Relaxed crystal structures

ThUBiN (P4/nmm), relaxed in r2SCAN:
{"group": "P4/nmm", "origin": 2, "cell": {"a": 4.599, "c": 9.295}, "sites": [["U", "2a", 0.75, 0.25, 0], ["Th", "2c", 0.25, 0.25, 0.3381], ["Bi", "2c", 0.25, 0.25, 0.709], ["N", "2c", 0.25, 0.25, 0.095]]}
